Relaxed structures from a DFT study of As on Si's site at the Lomer edge dislocation in Si (Fd-3m)

They can include metastable forms and reference structures, such as a clean host or a free molecule. Learned potentials proposed many of the starting structures, and made any amorphous part.

The defect in the dipole's cell (AsSi559, charge +1), relaxed in r2SCAN:
560
Lattice="19.118 -19.3038 -1.9265 19.1181 19.3038 1.9234 0 0 15.3992" pbc="T T T"
Si 19.198 -17.252 -0.002
Si 21.215 -15.871 -0.001
Si 17.389 -15.846 -0.001
Si 19.627 -11.753 -0.002
Si 15.888 -11.68 -0.004
Si 23.476 -11.736 -0.005
Si 12.123 -11.557 -0.001
Si 21.546 -10.358 0.017
Si 25.453 -10.369 0
Si 10.192 -10.291 -0.001
Si 14.046 -10.292 0.001
Si 17.788 -10.326 0.015
Si 8.271 -6.472 -0.001
Si 12.111 -6.471 0
Si 15.816 -6.308 0.007
Si 23.406 -6.165 0.005
Si 27.355 -6.034 -0.002
Si 31.276 -6.034 -0.002
Si 10.19 -5.236 -0.001
Si 6.489 -5.022 -0.001
Si 13.889 -5.018 -0.001
Si 17.558 -4.804 -0.005
Si 21.414 -4.796 -0.008
Si 25.296 -4.734 -0.003
Si 33.338 -4.739 -0.002
Si 29.316 -4.569 -0.003
Si 9.001 -1.244 -0.001
Si 11.382 -1.242 -0.001
Si 5.41 -0.766 0
Si 14.974 -0.76 -0.001
Si 1.54 -0.711 0
Si 18.847 -0.702 0
Si 22.722 -0.663 -0.002
Si 35.903 -0.668 -0.003
Si 26.666 -0.542 -0.002
Si 31.961 -0.543 -0.003
Si 19.531 -6.153 0.053
Si 18.848 -18.595 1.924
Si 17.577 -14.489 1.923
Si 21.396 -14.5 1.923
Si 19.53 -13.114 1.928
Si 23.395 -13.137 1.924
Si 15.827 -12.993 1.924
Si 10.19 -9.012 1.924
Si 14.043 -9.009 1.926
Si 17.773 -8.982 1.931
Si 21.56 -8.954 1.931
Si 25.456 -8.934 1.924
Si 29.316 -8.926 1.923
Si 8.259 -7.746 1.924
Si 12.12 -7.745 1.925
Si 15.885 -7.622 1.929
Si 19.627 -7.577 1.937
Si 23.477 -7.568 1.928
Si 27.38 -7.481 1.923
Si 10.191 -3.992 1.924
Si 6.581 -3.722 1.924
Si 13.801 -3.719 1.926
Si 17.388 -3.453 1.93
Si 21.21 -3.432 1.928
Si 25.165 -3.339 1.923
Si 33.464 -3.342 1.923
Si 29.315 -3.108 1.923
Si 8.503 -2.477 1.924
Si 11.879 -2.476 1.924
Si 4.985 -2.099 1.925
Si 15.396 -2.095 1.923
Si 19.196 -2.048 1.923
Si 23.057 -2.02 1.92
Si 35.569 -2.021 1.922
Si 27.061 -1.892 1.922
Si 31.569 -1.893 1.922
Si 7.939 1.895 1.924
Si 12.448 1.897 1.924
Si 3.939 2.019 1.924
Si 16.45 2.025 1.924
Si 20.308 2.057 1.924
Si 24.105 2.099 1.923
Si 34.519 2.098 1.922
Si 27.624 2.479 1.921
Si 31.001 2.479 1.923
Si 10.193 3.111 1.924
Si 6.043 3.342 1.924
Si 14.343 3.344 1.924
Si 18.291 3.439 1.924
Si 22.118 3.462 1.923
Si 25.702 3.723 1.923
Si 32.924 3.723 1.922
Si 29.313 3.994 1.923
Si 8.261 7.482 1.924
Si 12.132 7.484 1.924
Si 16.038 7.571 1.924
Si 19.879 7.564 1.924
Si 23.612 7.623 1.923
Si 27.379 7.747 1.923
Si 10.196 8.928 1.924
Si 14.058 8.936 1.924
Si 17.955 8.957 1.924
Si 21.723 8.985 1.923
Si 25.455 9.01 1.923
Si 23.68 12.994 1.923
Si 16.111 13.137 1.924
Si 19.975 13.108 1.923
Si 18.112 14.497 1.924
Si 21.927 14.487 1.923
Si 19.198 -17.251 3.848
Si 21.215 -15.869 3.848
Si 17.389 -15.845 3.848
Si 15.89 -11.681 3.849
Si 19.628 -11.742 3.849
Si 23.473 -11.734 3.848
Si 12.123 -11.556 3.849
Si 25.452 -10.37 3.849
Si 10.191 -10.292 3.849
Si 14.046 -10.294 3.85
Si 8.27 -6.472 3.849
Si 12.11 -6.471 3.849
Si 27.354 -6.033 3.848
Si 31.277 -6.034 3.847
Si 10.19 -5.237 3.849
Si 6.488 -5.022 3.849
Si 13.892 -5.021 3.85
Si 21.397 -4.805 3.849
Si 25.293 -4.737 3.848
Si 33.338 -4.739 3.848
Si 29.316 -4.569 3.847
Si 9.001 -1.244 3.849
Si 11.382 -1.243 3.849
Si 5.41 -0.766 3.849
Si 14.975 -0.762 3.849
Si 1.54 -0.711 3.849
Si 18.847 -0.706 3.85
Si 22.72 -0.667 3.847
Si 35.903 -0.668 3.847
Si 26.666 -0.543 3.848
Si 31.961 -0.543 3.847
Si 7.544 0.545 3.849
Si 12.839 0.546 3.848
Si 3.603 0.667 3.85
Si 16.782 0.671 3.848
Si 20.658 0.713 3.847
Si 24.53 0.765 3.847
Si 34.096 0.766 3.847
Si 28.123 1.246 3.846
Si 30.505 1.246 3.848
Si 10.195 4.572 3.849
Si 6.171 4.741 3.848
Si 14.219 4.742 3.849
Si 18.112 4.809 3.849
Si 21.928 4.817 3.848
Si 25.607 5.023 3.848
Si 33.016 5.025 3.846
Si 29.311 5.239 3.847
Si 8.233 6.036 3.849
Si 12.156 6.036 3.849
Si 16.11 6.169 3.849
Si 19.976 6.196 3.848
Si 23.68 6.311 3.848
Si 27.39 6.472 3.848
Si 31.232 6.473 3.847
Si 17.956 10.347 3.849
Si 21.723 10.32 3.848
Si 25.454 10.294 3.848
Si 14.059 10.37 3.849
Si 16.038 11.735 3.849
Si 19.878 11.742 3.848
Si 23.612 11.682 3.848
Si 12.133 11.822 3.849
Si 22.117 15.843 3.848
Si 18.291 15.867 3.849
Si 20.308 17.25 3.848
Si 21.552 -10.351 3.852
Si 17.782 -10.324 3.853
Si 15.821 -6.306 3.852
Si 19.529 -6.185 3.851
Si 23.4 -6.163 3.85
Si 17.573 -4.814 3.85
Si 18.848 -18.594 5.773
Si 17.578 -14.488 5.773
Si 21.396 -14.498 5.772
Si 19.531 -13.112 5.772
Si 23.396 -13.138 5.772
Si 15.825 -12.995 5.773
Si 10.19 -9.012 5.774
Si 14.045 -9.008 5.773
Si 17.779 -8.982 5.773
Si 21.553 -8.953 5.772
Si 25.453 -8.933 5.772
Si 29.315 -8.926 5.772
Si 8.259 -7.746 5.774
Si 12.121 -7.746 5.774
Si 15.889 -7.623 5.773
Si 19.626 -7.565 5.773
Si 23.473 -7.569 5.772
Si 27.379 -7.481 5.772
Si 10.191 -3.991 5.774
Si 6.581 -3.721 5.774
Si 13.801 -3.719 5.773
Si 17.386 -3.454 5.773
Si 21.215 -3.432 5.773
Si 25.165 -3.338 5.772
Si 33.464 -3.342 5.772
Si 29.315 -3.108 5.772
Si 8.502 -2.476 5.774
Si 11.879 -2.476 5.774
Si 4.984 -2.098 5.774
Si 15.397 -2.095 5.773
Si 19.197 -2.051 5.773
Si 23.058 -2.019 5.773
Si 35.569 -2.02 5.772
Si 27.061 -1.892 5.772
Si 31.569 -1.893 5.772
Si 7.939 1.896 5.773
Si 12.448 1.897 5.774
Si 3.938 2.02 5.774
Si 16.45 2.024 5.773
Si 20.308 2.055 5.773
Si 24.104 2.097 5.773
Si 34.52 2.099 5.771
Si 27.624 2.479 5.771
Si 31.002 2.48 5.772
Si 10.193 3.111 5.774
Si 6.043 3.343 5.774
Si 14.343 3.344 5.774
Si 18.291 3.439 5.773
Si 22.118 3.461 5.773
Si 25.701 3.721 5.772
Si 32.925 3.724 5.771
Si 29.313 3.994 5.772
Si 8.261 7.483 5.774
Si 12.132 7.484 5.774
Si 16.038 7.571 5.774
Si 19.879 7.563 5.773
Si 23.612 7.623 5.772
Si 27.378 7.747 5.772
Si 10.196 8.928 5.774
Si 14.058 8.935 5.774
Si 17.955 8.957 5.774
Si 21.723 8.985 5.773
Si 25.455 9.01 5.773
Si 23.679 12.994 5.773
Si 16.111 13.137 5.774
Si 19.975 13.108 5.773
Si 18.112 14.497 5.774
Si 21.927 14.487 5.773
Si 19.198 -17.251 7.698
Si 21.215 -15.869 7.697
Si 17.389 -15.845 7.697
Si 15.89 -11.681 7.698
Si 19.628 -11.742 7.696
Si 23.472 -11.734 7.696
Si 12.123 -11.556 7.698
Si 21.552 -10.351 7.692
Si 25.452 -10.37 7.696
Si 10.191 -10.292 7.698
Si 14.046 -10.294 7.697
Si 17.782 -10.324 7.693
Si 8.27 -6.472 7.699
Si 12.11 -6.471 7.697
Si 15.821 -6.306 7.695
Si 19.529 -6.185 7.694
Si 23.4 -6.163 7.694
Si 27.354 -6.033 7.696
Si 31.277 -6.034 7.697
Si 10.19 -5.237 7.698
Si 6.488 -5.022 7.699
Si 13.892 -5.021 7.697
Si 17.573 -4.814 7.695
Si 21.397 -4.805 7.696
Si 25.293 -4.737 7.696
Si 33.338 -4.739 7.697
Si 29.316 -4.569 7.697
Si 9.001 -1.243 7.698
Si 11.382 -1.242 7.698
Si 5.41 -0.766 7.699
Si 14.975 -0.762 7.697
Si 1.539 -0.711 7.699
Si 18.847 -0.706 7.697
Si 22.721 -0.667 7.698
Si 35.903 -0.667 7.696
Si 26.666 -0.543 7.697
Si 31.962 -0.542 7.697
Si 7.543 0.546 7.699
Si 12.839 0.547 7.699
Si 3.603 0.667 7.699
Si 16.782 0.671 7.698
Si 20.658 0.712 7.698
Si 24.531 0.765 7.699
Si 34.096 0.767 7.696
Si 28.124 1.247 7.696
Si 30.506 1.247 7.698
Si 10.195 4.572 7.699
Si 6.171 4.74 7.699
Si 14.219 4.742 7.699
Si 18.112 4.809 7.698
Si 21.928 4.817 7.698
Si 25.607 5.023 7.697
Si 33.015 5.024 7.697
Si 29.311 5.239 7.697
Si 8.233 6.035 7.699
Si 12.156 6.036 7.699
Si 16.11 6.169 7.699
Si 19.976 6.196 7.698
Si 23.68 6.311 7.697
Si 27.39 6.472 7.697
Si 31.232 6.473 7.696
Si 17.956 10.347 7.699
Si 21.723 10.32 7.698
Si 25.454 10.294 7.697
Si 14.059 10.37 7.699
Si 16.038 11.735 7.699
Si 19.878 11.742 7.698
Si 23.611 11.682 7.697
Si 12.133 11.822 7.699
Si 22.116 15.843 7.698
Si 18.291 15.867 7.698
Si 20.308 17.25 7.698
Si 18.849 -18.595 9.623
Si 17.577 -14.489 9.623
Si 21.396 -14.5 9.622
Si 19.53 -13.114 9.617
Si 23.395 -13.137 9.62
Si 15.828 -12.992 9.623
Si 10.19 -9.012 9.623
Si 14.043 -9.01 9.621
Si 17.773 -8.983 9.614
Si 21.561 -8.955 9.614
Si 25.456 -8.934 9.62
Si 29.316 -8.926 9.622
Si 8.259 -7.746 9.623
Si 12.12 -7.745 9.622
Si 15.885 -7.622 9.617
Si 19.627 -7.578 9.608
Si 23.477 -7.568 9.616
Si 27.38 -7.481 9.621
Si 10.191 -3.991 9.623
Si 6.581 -3.722 9.624
Si 13.801 -3.719 9.621
Si 17.388 -3.453 9.616
Si 21.211 -3.432 9.618
Si 25.165 -3.339 9.62
Si 33.464 -3.342 9.622
Si 29.315 -3.108 9.622
Si 8.502 -2.476 9.623
Si 11.879 -2.475 9.623
Si 4.985 -2.098 9.624
Si 15.396 -2.095 9.623
Si 19.196 -2.048 9.623
Si 23.058 -2.02 9.625
Si 35.569 -2.02 9.621
Si 27.061 -1.892 9.622
Si 31.569 -1.893 9.622
Si 7.939 1.896 9.624
Si 12.448 1.897 9.623
Si 3.938 2.02 9.624
Si 16.45 2.025 9.622
Si 20.308 2.057 9.622
Si 24.105 2.1 9.622
Si 34.52 2.1 9.621
Si 27.624 2.48 9.621
Si 31.002 2.48 9.623
Si 10.193 3.111 9.623
Si 6.043 3.343 9.624
Si 14.343 3.344 9.623
Si 18.291 3.439 9.623
Si 22.118 3.462 9.623
Si 25.702 3.723 9.622
Si 32.925 3.724 9.622
Si 29.313 3.994 9.622
Si 8.261 7.483 9.623
Si 12.132 7.484 9.623
Si 16.038 7.571 9.623
Si 19.879 7.563 9.623
Si 23.612 7.623 9.622
Si 27.378 7.747 9.622
Si 10.196 8.928 9.623
Si 14.058 8.936 9.623
Si 17.956 8.957 9.624
Si 21.723 8.985 9.622
Si 25.455 9.01 9.622
Si 23.679 12.994 9.622
Si 16.111 13.137 9.624
Si 19.975 13.108 9.623
Si 18.112 14.497 9.623
Si 21.927 14.487 9.623
Si 19.198 -17.252 11.548
Si 21.215 -15.871 11.546
Si 17.389 -15.846 11.546
Si 19.627 -11.753 11.547
Si 23.477 -11.737 11.549
Si 12.123 -11.557 11.548
Si 21.547 -10.358 11.527
Si 25.453 -10.369 11.545
Si 10.192 -10.291 11.548
Si 14.046 -10.292 11.546
Si 17.789 -10.326 11.531
Si 8.271 -6.472 11.548
Si 12.11 -6.471 11.547
Si 15.816 -6.308 11.539
Si 19.531 -6.153 11.491
Si 23.406 -6.165 11.539
Si 27.355 -6.033 11.546
Si 31.276 -6.034 11.547
Si 10.19 -5.236 11.548
Si 6.488 -5.022 11.549
Si 13.889 -5.018 11.547
Si 25.296 -4.734 11.547
Si 33.338 -4.739 11.547
Si 29.316 -4.569 11.547
Si 9.001 -1.244 11.548
Si 11.382 -1.242 11.548
Si 5.41 -0.766 11.549
Si 14.974 -0.759 11.546
Si 1.54 -0.711 11.549
Si 18.847 -0.702 11.546
Si 22.722 -0.663 11.547
Si 35.903 -0.667 11.546
Si 26.666 -0.542 11.547
Si 31.962 -0.543 11.547
Si 7.544 0.546 11.549
Si 12.838 0.548 11.548
Si 3.603 0.667 11.549
Si 16.782 0.673 11.548
Si 20.658 0.715 11.547
Si 24.532 0.768 11.547
Si 34.096 0.766 11.546
Si 28.123 1.247 11.546
Si 30.505 1.246 11.547
Si 10.195 4.573 11.548
Si 6.171 4.741 11.549
Si 14.219 4.742 11.548
Si 18.112 4.81 11.548
Si 21.928 4.818 11.548
Si 25.608 5.024 11.547
Si 33.016 5.026 11.548
Si 29.312 5.239 11.547
Si 8.233 6.036 11.548
Si 12.156 6.036 11.548
Si 16.11 6.169 11.548
Si 19.976 6.197 11.548
Si 23.68 6.311 11.547
Si 27.391 6.473 11.547
Si 31.232 6.474 11.546
Si 17.956 10.347 11.548
Si 21.723 10.32 11.547
Si 25.454 10.294 11.547
Si 14.059 10.37 11.548
Si 16.038 11.735 11.548
Si 19.878 11.742 11.548
Si 23.612 11.682 11.547
Si 12.133 11.822 11.548
Si 22.117 15.843 11.548
Si 18.291 15.867 11.548
Si 20.308 17.25 11.548
Si 15.888 -11.68 11.552
Si 17.557 -4.804 11.551
Si 21.413 -4.796 11.554
Si 18.848 -18.595 13.473
Si 17.576 -14.492 13.472
Si 21.397 -14.502 13.472
Si 19.53 -13.118 13.472
Si 23.396 -13.14 13.472
Si 15.826 -12.996 13.473
Si 10.194 -9.012 13.473
Si 14.047 -9.014 13.473
Si 17.732 -9.013 13.473
Si 21.606 -8.997 13.472
Si 25.454 -8.939 13.472
Si 29.313 -8.927 13.472
Si 8.262 -7.746 13.474
Si 12.125 -7.744 13.473
Si 15.88 -7.604 13.473
As 19.629 -7.56 13.472
Si 23.482 -7.553 13.472
Si 27.377 -7.479 13.472
Si 10.191 -3.991 13.473
Si 6.581 -3.722 13.474
Si 13.801 -3.719 13.473
Si 17.385 -3.444 13.472
Si 21.215 -3.422 13.472
Si 25.167 -3.337 13.472
Si 33.464 -3.342 13.472
Si 29.316 -3.108 13.472
Si 8.503 -2.476 13.473
Si 11.878 -2.475 13.473
Si 4.985 -2.099 13.474
Si 15.392 -2.091 13.472
Si 19.197 -2.043 13.473
Si 23.062 -2.014 13.472
Si 35.569 -2.021 13.471
Si 27.062 -1.891 13.472
Si 31.57 -1.893 13.472
Si 7.939 1.895 13.473
Si 12.448 1.897 13.473
Si 3.939 2.019 13.474
Si 16.45 2.025 13.473
Si 20.308 2.058 13.473
Si 24.105 2.1 13.473
Si 34.519 2.098 13.471
Si 27.624 2.48 13.471
Si 31.001 2.479 13.473
Si 10.193 3.111 13.473
Si 6.043 3.342 13.473
Si 14.342 3.345 13.473
Si 18.291 3.44 13.473
Si 22.119 3.462 13.473
Si 25.702 3.723 13.472
Si 32.924 3.723 13.471
Si 29.313 3.994 13.472
Si 8.261 7.482 13.473
Si 12.132 7.484 13.473
Si 16.038 7.571 13.473
Si 19.879 7.564 13.473
Si 23.612 7.623 13.472
Si 27.379 7.747 13.472
Si 10.196 8.928 13.473
Si 14.058 8.936 13.473
Si 17.955 8.957 13.473
Si 21.723 8.985 13.472
Si 25.456 9.01 13.472
Si 23.68 12.994 13.472
Si 16.111 13.137 13.473
Si 19.975 13.108 13.473
Si 18.112 14.497 13.473
Si 21.927 14.487 13.473
Si 7.544 0.545 15.398
Si 12.838 0.547 15.398
Si 3.603 0.666 15.399
Si 16.782 0.673 15.398
Si 20.658 0.715 15.397
Si 24.532 0.767 15.397
Si 34.096 0.766 15.396
Si 28.123 1.247 15.396
Si 30.505 1.246 15.397
Si 10.195 4.572 15.398
Si 6.172 4.739 15.398
Si 14.219 4.742 15.398
Si 18.112 4.81 15.398
Si 21.928 4.818 15.398
Si 25.608 5.024 15.397
Si 33.014 5.023 15.397
Si 29.311 5.239 15.397
Si 8.233 6.035 15.398
Si 12.156 6.036 15.398
Si 16.11 6.169 15.398
Si 19.976 6.197 15.398
Si 23.68 6.311 15.397
Si 27.391 6.473 15.397
Si 31.232 6.473 15.396
Si 17.955 10.347 15.398
Si 21.723 10.32 15.397
Si 25.456 10.294 15.397
Si 14.058 10.37 15.398
Si 16.038 11.735 15.398
Si 19.879 11.742 15.398
Si 23.613 11.682 15.397
Si 12.131 11.823 15.398
Si 22.117 15.843 15.398
Si 18.291 15.867 15.398
Si 20.308 17.25 15.397
